Relaxed structures from a DFT study of these cases:
- bulk polar (Pca21) ZrO2; stress-free
- bulk bcc Mo; stress-free
- a shorted capacitor of polar (Pca21) ZrO2 (001) between Mo(110) electrodes; 8 cation planes thick, bcc Mo strained to fit the film, abrupt single-domain model

They can include metastable forms, forms that only their symmetry keeps from distorting, and reference structures, such as a clean host or a free molecule. Many lattices were held, and may come from another functional. Learned potentials proposed many of the starting structures, and made any amorphous part.

A periodic stack of film and electrode (55 Mo, 96 O and 48 Zr atoms), relaxed in r2SCAN+rVV10 with its third lattice vector free:
199
Lattice="5.2694 0 0 0 15.1772 0 0.6065 -2.0071 31.6768" pbc="T T T"
Zr 5.161 5.018 0.04
O 0.841 1.576 0.571
O 3.439 6.011 0.65
O 3.431 11.072 0.661
O 0.808 11.666 0.729
O 3.52 0.972 0.802
O 0.87 6.607 0.808
O 1.479 3.954 1.088
O 4.05 8.608 1.14
O 4.101 3.608 1.195
O 1.423 9.091 1.155
O 4.049 13.666 1.173
O 1.42 14.157 1.177
Zr 0.191 2.542 2.429
Zr 2.812 10.059 2.447
Zr 2.832 -0.128 2.503
Zr 2.793 4.989 2.455
Zr 0.183 7.683 2.487
Zr 0.187 12.715 2.468
O 4.6 0.909 3.242
O 1.957 1.583 3.177
O 4.569 5.978 3.175
O 1.943 6.653 3.24
O 4.592 11.029 3.191
O 1.963 11.731 3.21
O 3.846 3.61 3.711
O 1.208 3.949 3.674
O 3.863 8.671 3.714
O 1.241 9.044 3.722
O 3.889 13.705 3.748
O 1.248 14.088 3.742
Zr 5.142 -0.101 5.041
Zr 2.504 2.602 4.995
Zr 5.126 4.965 4.989
Zr 2.497 7.669 5.019
Zr 5.126 10.027 5.013
Zr 2.495 12.719 5.034
O 3.365 0.908 5.739
O 0.743 1.598 5.744
O 3.364 5.96 5.716
O 0.717 6.669 5.712
O 3.357 11.016 5.723
O 0.718 11.732 5.725
O 4.082 3.589 6.263
O 1.447 3.977 6.252
O 4.072 8.651 6.27
O 1.433 9.041 6.271
O 4.073 13.711 6.294
O 1.441 14.096 6.292
Zr 2.83 4.966 7.546
Zr 0.188 7.659 7.55
Zr 2.823 -0.091 7.566
Zr 0.195 2.614 7.551
Zr 2.822 10.017 7.555
Zr 0.189 12.717 7.567
O 4.608 5.942 8.238
O 1.974 6.68 8.229
O 4.602 11.008 8.244
O 1.974 11.739 8.245
O 4.595 0.913 8.281
O 1.953 1.598 8.304
O 3.887 3.585 8.818
O 1.255 3.977 8.82
O 3.887 8.643 8.813
O 1.252 9.04 8.811
O 3.885 13.718 8.834
O 1.253 14.097 8.828
Zr 5.146 -0.092 10.094
Zr 2.508 2.619 10.111
Zr 5.129 4.969 10.095
Zr 2.488 7.664 10.089
Zr 5.126 10.017 10.088
Zr 2.496 12.717 10.097
O 3.329 5.926 10.741
O 0.695 6.702 10.736
O 0.695 11.76 10.749
O 3.338 10.998 10.755
O 3.398 0.926 10.858
O 0.75 1.589 10.865
O 1.418 9.055 11.349
O 4.079 3.582 11.373
O 1.439 3.982 11.373
O 4.053 8.64 11.351
O 4.085 13.728 11.372
O 1.447 14.104 11.376
Zr 2.837 -0.105 12.633
Zr 2.841 4.997 12.634
Zr 5.466 7.678 12.624
Zr 2.829 10.01 12.624
Zr 5.467 12.706 12.626
Zr 5.487 2.622 12.654
O 4.67 5.893 13.203
O 2.015 6.75 13.198
O 4.627 10.975 13.232
O 2.004 11.786 13.226
O 1.985 1.606 13.371
O 4.545 0.975 13.561
O 3.949 3.589 13.915
O 1.31 3.975 13.921
O 3.901 8.622 13.892
O 1.266 9.081 13.895
O 3.905 13.712 13.914
O 1.276 14.122 13.933
Zr 5.109 5.016 15.145
Zr 5.139 -0.188 15.2
Zr 2.587 2.623 15.161
Zr 2.436 7.715 15.156
Zr 5.076 10.025 15.158
Zr 2.447 12.65 15.154
O 3.239 5.892 15.578
O 0.631 6.769 15.602
O 3.235 10.907 15.668
O 0.61 11.797 15.695
O 1.09 1.379 15.908
O 3.854 1.166 16.43
O 1.391 3.868 16.394
O 3.939 13.72 16.431
O 4.023 3.674 16.518
O 3.952 8.599 16.461
O 1.263 9.12 16.472
O 1.375 14.011 16.563
Zr 5.431 2.456 17.456
Zr 2.727 5.099 17.582
Zr 2.777 -0.172 17.726
Zr 5.409 7.69 17.665
Zr 2.802 9.861 17.727
Zr 5.348 12.749 17.736
O 4.65 5.835 17.923
O 2.069 6.973 17.909
O 4.172 11.211 18.135
O 1.776 1.462 18.512
O 1.508 11.375 18.496
O 1.079 4.132 18.892
Mo 4.86 5.688 19.996
Mo 2.159 7.301 20.037
Mo 0.776 0.198 20.124
Mo 3.775 -1.118 20.208
Mo 3.129 1.684 20.219
Mo 4.435 8.534 20.24
Mo 1.522 9.939 20.204
Mo 4.098 11.302 20.24
Mo 1.402 12.719 20.2
Mo 5.383 2.962 20.381
Mo 2.574 4.424 20.353
Mo 2.182 -0.406 22.345
Mo 3.589 6.47 22.338
Mo 0.712 7.796 22.291
Mo 3.088 9.214 22.333
Mo 5.515 10.613 22.326
Mo 2.65 11.998 22.331
Mo 4.581 0.913 22.371
Mo 1.692 2.303 22.395
Mo 4.082 3.713 22.39
Mo 1.183 5.123 22.354
Mo 5.075 13.367 22.35
Mo 3.591 -1.135 24.536
Mo 0.725 0.236 24.536
Mo 3.135 1.629 24.543
Mo 5.525 3.011 24.536
Mo 5.011 5.779 24.54
Mo 2.163 7.155 24.493
Mo 4.563 8.533 24.503
Mo 1.673 9.888 24.487
Mo 4.074 11.291 24.503
Mo 1.21 12.681 24.498
Mo 2.618 4.41 24.573
Mo 2.16 -0.435 26.724
Mo 4.555 0.893 26.745
Mo 1.661 2.275 26.703
Mo 4.056 3.67 26.734
Mo 1.222 5.123 26.738
Mo 3.595 6.478 26.725
Mo 0.702 7.833 26.731
Mo 3.105 9.198 26.653
Mo 5.542 10.596 26.655
Mo 2.648 11.948 26.66
Mo 5.022 13.361 26.703
Mo 2.738 4.343 28.737
Mo 4.05 11.18 28.691
Mo 1.297 12.693 28.697
Mo 5.572 3.004 28.789
Mo 4.514 8.612 28.782
Mo 3.629 -1.232 28.945
Mo 3.053 1.498 28.889
Mo 2.154 7.338 28.91
Mo 1.604 9.886 28.902
Mo 5.817 0.1 28.971
Mo 5.006 5.666 28.956
O 1.983 2.964 30.139
O 4.781 1.679 30.264
O 4.015 7.181 30.267
O 1.345 11.465 30.407
O 3.928 12.35 30.44
O 1.274 6.332 30.479
Zr 3.084 5.671 31.609
Zr 5.72 8.032 31.619
Zr 3.062 10.748 31.615
Zr 5.705 13.04 31.563
Zr 3.224 0.52 31.666
